Relaxed structures from a DFT study of an As dangling bond (backed by one Al, one Ga and one In) near the interface of Al2O3 on As-terminated In0.5Ga0.5As(001)

They can include metastable forms and reference structures, such as a clean host or a free molecule. Learned potentials proposed many of the starting structures, and made any amorphous part.

A reaction's end (Al58As56Ga24H5In24O81, charge -1), relaxed in r2SCAN:
248
Lattice="11.849 0 0 0 11.7451 0 -0.5169 -0.4714 31.2563" pbc="T T T"
As 0.904 0.701 0.191
As 7.992 2.032 0.186
As 4.173 4.736 0.236
As 8.118 7.751 0.226
As 10.651 4.853 0.438
H 5.281 5.757 0.437
As 0.678 6.515 0.538
As 3.437 9.331 0.624
As 9.605 9.701 0.621
In 11.803 2.739 1.547
In 5.772 8.731 1.546
Ga 2.632 11.459 1.588
Ga 8.528 0.005 1.725
In 5.749 2.931 1.658
Ga 2.637 5.722 1.92
Ga 8.997 5.957 1.869
In 11.681 8.628 1.9
As 4.102 1.309 2.991
As 10.08 1.386 3.107
As 7.386 4.418 3.108
As 4.182 7.206 3.199
As 7.243 10.185 3.193
As 1.415 4.11 3.29
As 1.388 10.146 3.316
As 10.119 7.307 3.527
Ga 8.688 2.838 4.577
In 5.643 11.674 4.633
Ga 2.845 2.728 4.672
In 5.708 5.718 4.695
Ga 2.799 8.65 4.691
In 11.575 11.632 4.681
In 11.713 5.647 4.769
Ga 8.63 8.773 4.774
As 1.41 1.311 6.13
As 7.303 1.38 6.077
As 4.114 10.17 6.149
As 4.153 4.214 6.168
As 10.011 4.243 6.159
As 1.439 7.191 6.173
As 7.264 7.245 6.165
As 10.009 10.206 6.213
Ga 8.64 -0.057 7.62
In 11.661 2.793 7.608
Ga 2.779 5.71 7.62
Ga 8.655 5.772 7.601
In 11.641 8.671 7.611
Ga 2.74 11.602 7.632
In 5.746 2.786 7.658
In 5.694 8.715 7.661
As 4.113 1.323 9.104
As 10.033 1.368 9.084
As 1.389 4.277 9.085
As 7.304 4.321 9.097
As 4.105 7.196 9.09
As 10.019 7.224 9.08
As 1.366 10.152 9.093
As 7.293 10.215 9.1
Ga 8.692 2.866 10.54
In 11.595 5.721 10.548
Ga 2.706 8.637 10.543
Ga 8.67 8.743 10.549
In 5.699 -0.11 10.635
In 11.626 -0.101 10.566
Ga 2.752 2.808 10.56
In 5.692 5.762 10.606
As 1.343 1.4 12.033
As 7.334 1.437 12.016
As 1.307 7.194 12.011
As 7.311 7.271 12.011
As 4.071 10.091 11.991
As 10.042 10.194 12.044
As 4.095 4.263 12.059
As 10.041 4.26 12.073
Ga 2.688 -0.168 13.398
Ga 8.726 0.016 13.486
Ga 2.627 5.688 13.484
Ga 8.678 5.804 13.462
In 5.681 8.681 13.524
In 11.598 8.678 13.527
In -0.209 2.836 13.631
In 5.769 2.869 13.567
As 4.093 1.274 14.784
As 7.279 10.334 14.818
As 3.988 7.165 14.859
As 1.336 10.186 14.937
As 7.302 4.49 15.021
As 9.957 7.236 15.007
As 1.311 4.333 15.147
As 10.075 1.376 15.161
Ga 8.471 8.786 16.276
In 5.587 -0.142 16.399
Ga 2.711 2.586 16.357
Ga 2.792 8.745 16.356
Ga 8.722 3.077 16.462
In 5.432 5.737 16.498
In -0.144 6.08 16.639
In -0.199 -0.236 16.694
As 6.472 7.927 17.539
As 2.082 0.576 17.691
As 7.205 1.615 17.716
As 4.521 3.563 17.663
H 8.381 0.63 17.755
As 4.666 9.637 17.876
H 8.879 11.042 17.854
As 1.349 7.722 18.06
As 9.823 9.849 18.057
As 10.04 4.631 18.21
H 2.42 6.644 18.225
Al 3.035 3.951 19.415
O 0.033 2.088 19.837
O 1.447 4.682 19.762
O 6.896 5.808 19.801
Al -0.144 3.869 19.851
Al 6.945 7.747 19.923
Al 1.574 1.115 19.959
Al 8.652 5.631 20.006
Al 7.443 1.757 20.133
O 6.953 9.497 20.174
O 4.581 0.311 20.385
O 9.103 2.375 20.435
Al 8.462 10.446 20.38
O 2.791 2.444 20.456
O 8.764 7.393 20.483
Al 5.697 10.754 20.531
Al 10.517 1.294 20.581
O 3.839 5.127 20.563
O 7.272 0.072 20.659
O 9.944 11.431 20.706
O 6.064 2.72 20.773
Al 4.453 1.907 20.853
Al 5.495 5.668 20.86
Al 2.163 5.848 21.03
O 5.492 7.43 21.084
O 1.038 -0.016 21.166
O 2.684 7.52 21.415
O 11.195 3.898 21.603
O 8.727 4.873 21.622
O 0.424 6.419 21.583
Al 9.807 8.198 21.782
O -0.331 8.898 21.81
Al 4.215 8.284 21.982
O 8.952 9.717 22.003
O 4.805 9.992 21.975
Al 9.384 3.258 22.092
Al 0.64 10.445 22.227
Al 1.107 7.91 22.318
O 10.436 1.376 22.376
O 6.229 5.069 22.398
O 4.332 2.663 22.537
Al 6.194 3.271 22.501
O 1.989 4.774 22.525
Al 0.179 5.065 22.648
Al 9.773 11.264 22.58
O 7.831 2.492 22.679
Al 7.891 5.842 22.903
O 1.926 9.488 22.946
Al 2.728 3.293 23.007
O 9.331 7.028 23.062
O 1.267 2.441 23.536
Al 4.861 10.961 23.519
O 11.318 10.977 23.51
Al 11.374 2.211 23.566
O 5.937 0.75 23.673
O 4.118 7.724 23.7
O 10.096 3.371 23.816
O 8.572 -0.113 23.857
Al 7.57 1.338 23.977
O 1.288 7.401 24.039
O 3.586 0.514 24.116
O 7.057 7.071 24.179
O 6.067 3.157 24.322
O 6.213 10.008 24.317
O 8.214 4.911 24.429
O -0.28 5.274 24.357
Al 4.684 1.912 24.461
Al 2.609 8.638 24.483
O 3.274 3.307 24.75
Al 8.788 7.493 24.707
Al 5.397 7.2 24.781
O 3.821 9.975 24.785
Al 7.877 10.291 24.872
O 9.104 9.126 24.966
Al 6.634 4.602 25.133
Al 9.929 4.691 25.09
Al -0.254 -0.309 25.199
O -0.249 1.504 25.192
O 5.118 5.509 25.327
Al 0.891 6.225 25.283
Al 1.505 2.353 25.384
Al 3.025 -0.338 25.622
O 8.024 1.647 25.712
O 1.274 10.733 25.742
Al 3.635 4.634 25.9
O 9.679 6.523 25.919
Al 5.411 9.877 25.941
O 2.495 5.907 25.953
O 2.484 1.228 26.332
O 5.017 1.881 26.274
O 5.368 8.116 26.314
O 2.272 8.469 26.261
O 10.269 -0.093 26.382
Al 9.736 1.697 26.446
O 1.006 3.628 26.395
O 9.875 3.556 26.48
O 7.151 10.314 26.526
Al 6.665 2.255 26.703
O 6.816 4.033 26.764
O 0.347 6.736 26.893
O 4.409 11.041 26.865
Al 10.575 7.464 27.222
O 11.165 9.161 27.231
Al 1.132 9.543 27.247
O 3.59 3.817 27.499
Al 2.173 7.013 27.455
Al 3.577 1.985 27.553
Al 10.658 10.762 27.881
Al 5.223 7.595 28.033
Al 1.112 3.592 28.109
Al 7.768 9.943 28.144
O 3.844 6.498 28.238
O 8.491 8.347 28.185
O 9.492 1.849 28.263
Al 9.716 3.654 28.287
O 0.509 11.092 28.276
O 6.995 1.943 28.374
Al 6.772 4.791 28.354
O 6.597 6.535 28.416
O 1.798 8.451 28.606
Al 4.804 11.141 28.624
O 1.923 2.078 28.673
O 9.12 11.008 28.693
O 11.359 4.032 28.793
O 8.477 4.858 28.778
O 1.7 5.228 28.777
O 10.372 6.683 28.828
O 4.718 9.113 28.807
O 4.537 1.266 28.895
Al 3.627 4.867 29.009
O 6.616 11.068 28.964
Al 8.103 0.725 29.119
Al 8.466 6.798 29.071
O 3.012 11.013 29.19
Al 1.574 0.395 29.323
O 5.484 4.023 29.261
Al -0.073 5.676 29.408
Al 3.063 9.255 29.568
Al 5.775 2.273 29.654
H 9.522 9.443 30.453

A reaction's end (Al58As56Ga24H5In24O81, charge -1), relaxed in r2SCAN:
248
Lattice="11.849 0 0 0 11.7451 0 -0.5169 -0.4714 31.2563" pbc="T T T"
As 0.931 0.762 0.215
As 7.934 2.09 0.225
As 4.133 4.722 0.198
As 8.107 7.749 0.249
As 10.635 4.843 0.394
H 5.24 5.746 0.4
As 0.655 6.512 0.482
As 3.459 9.374 0.632
As 9.585 9.712 0.641
In 11.79 2.769 1.567
In 5.776 8.729 1.563
Ga 2.637 11.486 1.609
Ga 8.509 0.019 1.745
In 5.71 2.955 1.685
Ga 2.609 5.727 1.895
Ga 8.993 5.951 1.858
In 11.677 8.618 1.887
As 4.09 1.321 3.019
As 10.067 1.399 3.113
As 7.372 4.432 3.117
As 4.165 7.201 3.186
As 7.233 10.192 3.21
As 1.403 4.133 3.298
As 1.375 10.148 3.307
As 10.117 7.299 3.519
Ga 8.67 2.844 4.587
In 5.634 -0.068 4.654
Ga 2.827 2.74 4.686
In 5.693 5.728 4.705
Ga 2.786 8.65 4.684
In 11.564 11.629 4.684
In 11.7 5.655 4.787
Ga 8.626 8.768 4.775
As 1.395 1.314 6.135
As 7.298 1.379 6.09
As 4.144 4.217 6.179
As 10 4.241 6.168
As 1.432 7.196 6.178
As 7.257 7.248 6.173
As 4.1 10.164 6.153
As 10.002 10.198 6.216
Ga 8.636 -0.066 7.631
In 11.646 2.789 7.624
Ga 2.766 5.711 7.628
Ga 8.644 5.766 7.614
In 11.623 8.658 7.622
Ga 2.727 11.598 7.637
In 5.735 2.78 7.669
In 5.684 8.717 7.672
As 4.109 1.31 9.113
As 10.019 1.362 9.098
As 1.376 4.278 9.094
As 7.297 4.311 9.106
As 4.09 7.195 9.095
As 10.015 7.2 9.101
As 1.341 10.151 9.091
As 7.299 10.199 9.112
Ga 2.68 8.639 10.536
In 5.716 -0.116 10.643
In 11.6 -0.121 10.58
Ga 2.74 2.799 10.558
Ga 8.686 2.865 10.564
In 5.672 5.748 10.602
In 11.583 5.696 10.592
Ga 8.666 8.715 10.574
As 1.328 1.388 12.021
As 7.343 1.431 12.037
As 1.292 7.203 12.029
As 7.302 7.223 12.02
As 4.067 10.08 11.963
As 10.045 4.22 12.13
As 4.081 4.25 12.061
As 10.03 10.17 12.071
Ga 2.716 -0.149 13.357
Ga 8.719 -0.009 13.523
Ga 2.601 5.671 13.477
Ga 8.672 5.777 13.504
In 5.642 8.634 13.488
In 5.765 2.866 13.574
In 11.597 8.68 13.581
In -0.227 2.736 13.695
As 4.05 1.319 14.787
As 7.146 10.353 14.751
As 4.02 7.068 14.875
As 1.409 10.213 14.905
As 9.875 7.284 15.027
As 1.288 4.321 15.148
As 7.326 4.411 15.08
As 10.152 1.198 15.262
Ga 8.374 8.911 16.247
Ga 2.888 8.766 16.252
In 5.479 -0.148 16.389
Ga 2.717 2.649 16.393
Ga 8.714 2.879 16.46
In 5.497 5.708 16.576
In 11.514 5.939 16.593
In -0.005 11.305 16.896
H 9.273 9.656 17.27
As 6.43 7.974 17.525
H 8.332 0.268 17.715
As 7.271 1.352 17.743
As 4.556 3.528 17.737
As 1.105 7.857 17.729
As 2.165 0.728 17.799
As 4.593 9.629 17.881
As 9.978 4.497 18.232
H 1.875 7.147 18.84
As -0.252 9.495 18.829
Al 3 3.952 19.423
O 9.623 -0.252 19.682
O 1.396 4.646 19.745
Al -0.172 3.734 19.839
O 6.862 5.885 19.792
Al 8.619 5.698 19.942
Al 6.914 7.843 19.89
O -0.004 1.947 19.973
Al 1.584 1.054 20.113
Al 7.458 1.743 20.156
O 6.941 9.617 20.157
O 4.534 0.369 20.334
O 8.741 7.473 20.379
Al 10.392 1.041 20.468
O 9.127 2.325 20.497
O 3.815 5.174 20.537
Al 8.348 10.66 20.459
Al 5.638 10.826 20.605
O 2.755 2.527 20.695
O 6.108 2.807 20.697
Al 4.51 1.982 20.764
O 7.149 0.164 20.921
Al 5.47 5.751 20.855
Al 2.123 5.867 21.004
O 5.46 7.518 21.08
O 1.221 -0.02 21.426
O 2.646 7.524 21.432
O 11.143 3.875 21.566
O 8.737 4.949 21.574
O 0.386 6.413 21.584
Al 9.879 8.253 21.59
O 9.142 9.875 21.836
Al 9.346 3.319 21.988
Al 4.155 8.325 22.007
O -0.305 8.903 21.964
O 4.753 10.041 22.006
O 10.494 0.729 22.247
Al 6.199 3.344 22.45
O 6.248 5.144 22.389
Al 1.093 7.854 22.413
Al 0.692 10.416 22.39
O 4.438 2.67 22.503
O 1.991 4.781 22.471
O 7.807 2.558 22.635
Al 0.193 4.998 22.598
Al 2.715 3.206 22.677
Al 7.943 5.91 22.883
O 9.302 7.17 22.941
O 1.962 9.397 23.055
Al 9.759 10.845 23.183
Al 11.434 1.822 23.305
O 1.247 2.45 23.295
O 10.116 2.981 23.647
Al 4.808 10.987 23.563
O 5.909 0.754 23.742
O 4.132 7.731 23.719
O 11.428 10.774 23.825
O 8.496 0.02 23.991
Al 7.498 1.476 23.994
O 3.552 0.528 24.103
O 1.269 7.273 24.103
O 7.118 7.063 24.216
O 6.134 3.17 24.305
O -0.393 5.166 24.291
Al 4.648 1.963 24.407
O 8.34 4.863 24.354
O 6.152 10.01 24.354
O 9.079 9.44 24.499
O 3.235 3.32 24.597
Al 8.846 7.718 24.581
Al 2.61 8.56 24.563
Al 5.428 7.202 24.777
O 3.787 9.982 24.848
Al 9.977 4.28 24.86
Al 7.738 10.446 24.936
O -0.02 1.432 25.012
Al 6.709 4.648 25.084
Al 1.543 2.428 25.178
O 5.146 5.497 25.262
Al 0.854 6.027 25.319
Al -0.11 -0.257 25.398
Al 3.035 -0.278 25.655
O 7.919 1.67 25.789
Al 3.637 4.624 25.788
O 2.523 5.917 25.944
O 9.592 6.984 25.937
O 1.373 10.762 25.942
Al 5.337 9.867 25.975
O 4.952 1.989 26.243
O 1.001 3.743 26.207
O 2.466 1.33 26.259
O 5.353 8.108 26.312
O 2.259 8.454 26.323
O 9.881 3.462 26.424
O 10.336 0.045 26.48
Al 9.548 1.672 26.58
O 7.131 10.277 26.578
Al 6.573 2.342 26.733
O 6.848 4.104 26.734
O 0.327 6.694 26.895
O 4.431 11.131 26.869
Al 10.624 7.544 27.211
O 11.166 9.248 27.256
Al 1.158 9.566 27.336
O 3.525 3.866 27.439
Al 3.516 2.047 27.512
Al 2.173 6.993 27.464
Al 1.124 3.678 27.954
Al 5.229 7.633 28.043
Al 10.636 10.82 27.982
Al 7.698 10.037 28.245
Al 9.709 3.72 28.273
Al 6.775 4.851 28.33
O 3.857 6.542 28.253
O 9.391 1.946 28.352
O 6.908 2.033 28.403
O 6.608 6.586 28.411
O 8.395 8.482 28.379
O 0.473 11.131 28.376
O 1.854 2.143 28.593
Al 4.759 11.232 28.633
O 11.368 4.119 28.66
O 8.483 4.921 28.743
O 1.704 5.302 28.695
O 1.785 8.451 28.658
O 9.061 11.127 28.711
O 10.355 6.772 28.811
O 4.715 9.171 28.779
O 4.459 1.352 28.886
Al 3.636 4.901 28.965
O 6.554 11.189 28.999
Al 8.453 6.871 29.078
Al 8.013 0.824 29.189
O 5.44 4.109 29.204
O 2.983 11.05 29.173
Al 1.559 0.474 29.336
Al -0.069 5.749 29.324
Al 3.07 9.286 29.579
Al 5.682 2.363 29.68
H 9.495 9.45 30.47

A reaction's end (Al58As56Ga24H5In24O81, charge -1), relaxed in r2SCAN:
248
Lattice="11.849 0 0 0 11.7451 0 -0.5169 -0.4714 31.2563" pbc="T T T"
As 0.891 0.671 0.2
As 4.112 4.652 0.208
As 8.09 7.704 0.236
As 7.963 2.041 0.267
As 10.595 4.734 0.383
H 5.217 5.663 0.466
As 0.616 6.412 0.506
As 3.418 9.273 0.629
As 9.578 9.65 0.634
In 11.755 2.668 1.561
In 5.743 8.655 1.552
Ga 2.595 11.386 1.596
In 5.682 2.849 1.67
Ga 8.49 11.684 1.735
Ga 8.955 5.856 1.826
Ga 2.575 5.626 1.899
In 11.644 8.521 1.885
As 4.059 1.214 2.991
As 10.048 1.295 3.105
As 7.337 4.335 3.088
As 4.138 7.103 3.165
As 7.218 10.096 3.191
As 1.373 4.023 3.285
As 1.344 10.046 3.291
As 10.078 7.19 3.494
Ga 8.636 2.737 4.546
In 5.605 11.57 4.622
Ga 2.798 2.623 4.661
In 5.658 5.618 4.673
Ga 2.757 8.544 4.652
In 11.534 11.517 4.664
In 11.662 5.545 4.759
Ga 8.594 8.65 4.753
As 7.276 1.266 6.047
As 1.372 1.19 6.103
As 4.119 4.098 6.141
As 9.967 4.113 6.12
As 1.404 7.085 6.133
As 7.229 7.12 6.136
As 4.076 10.048 6.108
As 9.986 10.071 6.183
In 5.712 2.659 7.624
In 11.61 2.66 7.57
Ga 2.734 5.594 7.572
Ga 8.612 5.619 7.56
In 11.613 8.541 7.596
In 5.649 8.585 7.616
Ga 2.705 11.47 7.592
Ga 8.613 11.55 7.572
As 4.083 1.184 9.048
As 10.008 1.208 9.041
As 1.335 4.161 9.017
As 9.995 7.045 9.019
As 4.066 7.061 9.038
As 7.272 10.065 9.028
As 7.27 4.177 9.069
As 1.36 10.008 9.064
Ga 8.624 8.54 10.447
Ga 2.701 2.685 10.461
Ga 8.663 2.695 10.489
In 11.565 5.576 10.533
Ga 2.703 8.495 10.525
In 11.608 11.485 10.526
In 5.631 5.614 10.555
In 5.682 11.481 10.551
As 1.349 1.266 11.941
As 7.298 1.256 11.947
As 7.232 7.131 11.943
As 10.038 9.925 11.904
As 4.014 4.118 11.983
As 10.012 4.079 12.017
As 1.31 7.037 11.988
As 4.119 9.93 11.955
Ga 8.562 5.597 13.333
Ga 8.694 11.444 13.277
Ga 2.748 11.478 13.281
In 5.666 2.692 13.443
Ga 2.601 5.53 13.489
In 11.592 8.503 13.502
In 11.623 2.634 13.57
In 5.667 8.51 13.576
As 10.048 0.981 14.843
As 4.095 1.123 14.79
As 9.887 6.983 14.842
As 1.377 10.131 14.767
As 7.347 10.137 14.82
As 7.153 4.293 14.87
As 3.94 6.997 14.933
As 1.296 4.122 15.132
Ga 8.751 2.769 15.943
H 10.021 3.683 16.098
Ga 8.722 8.656 16.252
Ga 2.802 8.784 16.264
In 5.695 -0.233 16.378
Ga 2.732 2.431 16.397
In 5.522 5.636 16.548
In 11.382 5.625 16.529
In -0.161 11.404 16.536
As 0.692 7.882 17.444
As 6.565 7.905 17.538
As 7.463 1.426 17.644
H 8.534 0.35 17.7
As 4.524 3.46 17.733
As 2.028 0.504 17.758
As 10.565 9.376 17.847
As 4.649 9.556 17.826
As 10.012 4.658 18.537
H 1.002 7.627 18.906
Al 3.06 4.027 19.453
O 9.718 -0.137 19.804
O 1.491 4.767 19.827
O 0.05 2.125 19.945
O 6.995 5.989 19.935
Al 1.575 1.142 20.043
Al -0.112 3.928 19.985
Al 6.97 7.915 19.952
Al 7.503 1.862 20.094
Al 8.773 5.869 20.132
O 6.99 9.706 20.166
O 4.577 0.416 20.294
Al 10.437 1.259 20.441
Al 8.398 10.756 20.48
O 2.789 2.539 20.571
O 9.128 2.475 20.555
O 3.903 5.231 20.573
O 8.779 7.654 20.553
Al 5.697 10.913 20.631
Al 4.529 2.033 20.733
O 6.139 2.864 20.712
O 7.197 0.273 20.882
Al 5.552 5.816 20.914
Al 2.215 5.917 21.083
O 5.502 7.589 21.126
O 1.113 -0.017 21.266
O 2.678 7.607 21.424
O 8.823 5.047 21.742
O 0.448 6.437 21.65
O 11.284 3.816 21.794
Al 9.837 8.391 21.818
O -0.282 8.96 21.866
O 9.158 10.054 21.95
Al 4.192 8.398 22.024
O 4.796 10.116 22.022
Al 9.341 3.388 22.122
O 10.514 1.054 22.267
Al 0.687 10.479 22.348
Al 1.111 7.931 22.393
O 4.445 2.711 22.492
Al 6.212 3.366 22.483
O 6.268 5.174 22.453
O 2.097 4.878 22.576
O 7.822 2.593 22.715
Al 0.282 5.077 22.723
Al 2.811 3.321 22.856
Al 7.928 5.971 22.993
O 1.966 9.489 23.03
Al 9.83 11.287 23.012
O 9.297 7.25 23.1
Al -0.386 2.167 23.32
O 1.343 2.533 23.369
Al 4.852 11.035 23.595
O 4.127 7.786 23.731
O 11.389 10.87 23.73
O 5.939 0.795 23.769
O 10.076 3.168 23.819
O 8.533 0.042 24.051
O 3.581 0.571 24.142
Al 7.519 1.513 24.07
O 1.267 7.401 24.108
O 6.115 3.201 24.346
O 7.085 7.105 24.296
O -0.322 5.253 24.392
O 6.188 10.054 24.382
Al 4.687 1.978 24.481
O 8.285 4.938 24.462
Al 2.615 8.654 24.561
O 3.304 3.348 24.679
Al 5.395 7.241 24.822
Al 8.815 7.661 24.774
O 9.08 9.329 24.902
O 3.812 10.028 24.851
O -0.021 1.5 24.97
Al 9.958 4.519 25.041
Al 7.797 10.427 24.989
Al 6.665 4.67 25.15
Al -0.127 -0.195 25.328
Al 1.556 2.421 25.253
O 5.117 5.541 25.322
Al 0.862 6.207 25.355
Al 3.037 -0.261 25.676
O 7.944 1.718 25.842
Al 3.625 4.662 25.869
O 1.346 10.774 25.869
O 2.501 5.95 25.976
O 9.669 6.733 25.987
Al 5.362 9.916 26.004
O 2.482 1.323 26.316
O 4.985 1.965 26.303
O 1.04 3.692 26.307
O 5.34 8.156 26.347
O 2.277 8.491 26.323
O 10.379 0.118 26.482
O 9.88 3.55 26.531
Al 9.588 1.752 26.612
O 7.096 10.358 26.62
Al 6.595 2.35 26.805
O 6.808 4.116 26.794
O 4.402 11.125 26.917
O 0.346 6.766 26.961
Al 10.594 7.553 27.268
O 11.162 9.256 27.263
Al 1.15 9.588 27.315
O 3.564 3.874 27.494
Al 2.189 7.037 27.503
Al 3.54 2.047 27.568
Al 1.137 3.663 28.035
Al 10.667 10.853 27.955
Al 5.228 7.658 28.071
Al 7.734 10.03 28.24
O 3.863 6.556 28.28
O 8.458 8.455 28.29
O 0.52 11.14 28.343
O 9.421 1.951 28.4
Al 9.72 3.735 28.381
Al 6.771 4.875 28.38
O 6.608 6.612 28.425
O 6.94 2.04 28.469
O 1.894 2.138 28.664
O -0.456 4.123 28.735
O 1.724 5.311 28.737
O 1.798 8.489 28.657
O 9.094 11.117 28.707
Al 4.788 11.227 28.677
O 8.477 4.947 28.793
O 4.728 9.184 28.829
O 4.498 1.351 28.928
O 10.371 6.774 28.867
Al 3.644 4.915 29.011
O 6.591 11.167 29.044
Al 8.463 6.874 29.097
Al 8.045 0.807 29.219
O 3.016 11.065 29.25
O 5.46 4.125 29.273
Al -0.036 5.764 29.348
Al 1.578 0.459 29.365
Al 3.074 9.299 29.607
Al 5.704 2.372 29.735
H 9.496 9.391 30.464

A reaction's end (Al58As56Ga24H5In24O81, charge -1), relaxed in r2SCAN:
248
Lattice="11.849 0 0 0 11.7451 0 -0.5169 -0.4714 31.2563" pbc="T T T"
As 0.907 0.711 0.214
As 7.956 2.064 0.208
As 4.141 4.71 0.212
As 8.121 7.749 0.244
As 10.654 4.84 0.409
H 5.247 5.738 0.396
As 0.678 6.507 0.505
As 3.455 9.339 0.636
As 9.612 9.704 0.621
In 5.789 8.724 1.548
In 11.807 2.748 1.553
Ga 2.644 11.464 1.594
Ga 8.53 0.01 1.726
In 5.736 2.936 1.666
Ga 2.632 5.715 1.907
Ga 9.008 5.942 1.857
In 11.697 8.619 1.885
As 4.116 1.301 2.996
As 10.091 1.383 3.102
As 7.395 4.414 3.103
As 4.196 7.191 3.183
As 7.265 10.174 3.194
As 1.425 4.107 3.29
As 1.403 10.136 3.307
As 10.142 7.288 3.509
Ga 8.703 2.831 4.571
In 5.669 11.666 4.63
Ga 2.863 2.72 4.668
In 5.73 5.717 4.691
Ga 2.822 8.642 4.676
In 11.597 11.625 4.67
In 11.731 5.642 4.77
Ga 8.661 8.754 4.765
As 1.44 1.294 6.123
As 7.339 1.361 6.07
As 4.147 10.152 6.136
As 4.185 4.197 6.156
As 10.038 4.225 6.152
As 1.47 7.182 6.158
As 7.301 7.227 6.159
As 10.053 10.179 6.198
Ga 8.687 -0.087 7.599
In 5.786 2.77 7.645
In 11.695 2.778 7.599
Ga 2.813 5.699 7.596
Ga 8.691 5.749 7.6
In 5.738 8.705 7.649
In 11.687 8.657 7.614
Ga 2.783 11.586 7.622
As 4.17 1.297 9.092
As 10.082 1.325 9.061
As 1.432 4.268 9.062
As 7.348 4.289 9.092
As 4.153 7.171 9.06
As 10.064 7.199 9.073
As 1.433 10.124 9.091
As 7.354 10.187 9.082
Ga 2.81 2.804 10.522
Ga 8.741 2.81 10.516
In 11.648 5.705 10.544
Ga 2.796 8.617 10.538
Ga 8.719 8.708 10.548
In -0.167 -0.135 10.55
In 5.78 -0.13 10.616
In 5.723 5.736 10.582
As 1.427 1.38 11.974
As 7.393 1.404 12.025
As 10.099 4.197 12.026
As 1.398 7.165 11.993
As 7.33 7.232 11.993
As 4.207 10.043 11.986
As 10.105 10.155 12.03
As 4.15 4.233 12.053
Ga 2.836 -0.151 13.307
Ga 8.675 5.699 13.38
Ga 8.796 -0.033 13.487
Ga 2.702 5.668 13.486
In -0.146 8.658 13.499
In -0.135 2.779 13.581
In 5.817 2.841 13.575
In 5.787 8.648 13.603
As 4.181 1.232 14.807
As 10.018 7.111 14.827
As 1.46 10.261 14.808
As 4.044 7.116 14.926
As 7.438 10.27 14.894
As 7.349 4.43 15.045
As 10.157 1.35 15.113
As 1.41 4.239 15.124
Ga 8.823 8.735 16.261
Ga 2.913 8.889 16.258
In 5.752 -0.103 16.447
Ga 2.801 2.513 16.413
Ga 8.682 2.899 16.48
In 11.56 5.785 16.482
In -0.093 -0.232 16.603
In 5.541 5.715 16.59
As 0.822 7.975 17.466
As 6.624 7.964 17.532
As 2.127 0.566 17.778
As 7.543 1.282 17.762
As 4.555 3.518 17.769
As 4.726 9.628 17.847
As 10.684 9.413 17.872
As 9.994 4.566 18.252
H 8.178 10.914 18.253
H 8.179 10.144 18.418
H 1.129 7.679 18.921
Al 2.993 3.983 19.43
O 1.406 4.72 19.765
O 6.889 5.899 19.849
O 0.006 2.051 19.897
Al -0.169 3.833 19.871
O 9.798 -0.282 19.955
Al 8.651 5.736 19.997
Al 6.904 7.84 19.952
Al 1.552 1.1 20.054
Al 7.436 1.796 20.068
O 6.903 9.58 20.311
O 4.508 0.361 20.362
Al 10.398 1.204 20.442
Al 8.345 10.657 20.401
O 9.086 2.42 20.495
O 8.758 7.511 20.462
O 2.732 2.522 20.63
O 3.815 5.171 20.57
Al 5.638 10.841 20.645
O 6.088 2.804 20.729
O 7.159 0.189 20.836
Al 4.482 1.985 20.759
Al 5.474 5.721 20.881
Al 2.136 5.865 21.055
O 5.439 7.485 21.113
O 1.071 -0.058 21.259
O 2.621 7.549 21.407
O 11.173 3.852 21.63
O 8.746 4.965 21.619
O 0.385 6.402 21.611
Al 9.783 8.298 21.755
O -0.339 8.903 21.839
O 9.07 9.928 21.924
Al 4.144 8.321 22.011
O 4.717 10.04 22.022
Al 9.32 3.327 22.063
O 10.446 1.036 22.271
Al 0.631 10.423 22.316
O 6.226 5.103 22.412
Al 1.06 7.883 22.375
O 4.396 2.657 22.507
Al 6.184 3.296 22.483
O 1.999 4.796 22.524
O 7.806 2.524 22.697
Al 0.191 5.014 22.652
Al 2.721 3.233 22.777
Al 7.882 5.883 22.911
Al 9.764 11.21 22.912
O 9.222 7.163 23.043
O 1.904 9.443 23.015
O 1.252 2.458 23.346
Al 11.393 2.054 23.381
Al 4.799 10.974 23.577
O 5.893 0.741 23.737
O 4.071 7.725 23.719
O 11.324 10.836 23.683
O 10.085 3.174 23.757
O 8.495 -0.062 24.009
Al 7.491 1.414 24.026
O 3.533 0.516 24.122
O 1.231 7.354 24.083
O 6.075 3.16 24.329
O -0.357 5.221 24.335
O 7.022 6.987 24.29
Al 4.633 1.937 24.437
O 8.255 4.866 24.38
O 6.142 9.992 24.36
Al 2.564 8.605 24.542
O 3.218 3.287 24.643
Al 8.754 7.541 24.736
Al 5.332 7.177 24.81
O 3.763 9.973 24.837
O 9.02 9.2 24.921
O -0.086 1.441 25.019
Al 9.924 4.521 25.012
Al 7.762 10.33 24.963
Al 6.63 4.653 25.096
Al 1.518 2.378 25.237
Al -0.193 -0.278 25.303
O 5.057 5.476 25.297
Al 0.835 6.143 25.31
Al 2.99 -0.313 25.656
O 7.922 1.663 25.784
Al 3.57 4.596 25.834
O 1.291 10.719 25.849
O 9.638 6.598 25.936
O 2.466 5.9 25.95
Al 5.321 9.863 25.984
O 2.436 1.27 26.298
O 4.938 1.938 26.267
O 0.987 3.654 26.281
O 5.301 8.1 26.331
O 2.234 8.441 26.309
O 10.305 0.025 26.447
O 9.845 3.502 26.477
Al 9.565 1.693 26.56
O 7.054 10.304 26.597
Al 6.564 2.325 26.726
O 6.8 4.094 26.744
O 0.308 6.707 26.911
O 4.368 11.084 26.888
Al 10.559 7.47 27.219
O 11.118 9.182 27.234
Al 1.104 9.53 27.301
Al 3.502 1.999 27.54
O 3.507 3.825 27.47
Al 2.142 6.981 27.477
Al 10.609 10.777 27.923
Al 1.093 3.62 28.01
Al 5.188 7.607 28.055
Al 7.687 9.979 28.218
O 9.389 1.904 28.347
Al 9.682 3.691 28.31
Al 6.741 4.829 28.344
O 3.82 6.508 28.257
O 8.418 8.404 28.266
O 0.453 11.079 28.336
O 6.903 1.986 28.391
O 6.57 6.566 28.433
O 1.847 2.093 28.635
O 1.756 8.434 28.646
Al 4.746 11.183 28.648
O 11.344 4.07 28.719
O 1.675 5.259 28.723
O 9.048 11.066 28.688
O 8.444 4.89 28.778
O 10.335 6.717 28.833
O 4.686 9.138 28.804
O 4.458 1.304 28.906
Al 3.604 4.868 28.983
O 6.549 11.124 29.022
Al 8.433 6.832 29.09
Al 8.009 0.768 29.163
O 5.424 4.066 29.221
O 2.961 11.02 29.197
Al 1.527 0.417 29.331
Al -0.089 5.702 29.365
Al 3.032 9.26 29.581
Al 5.688 2.32 29.673
H 9.53 9.426 30.449
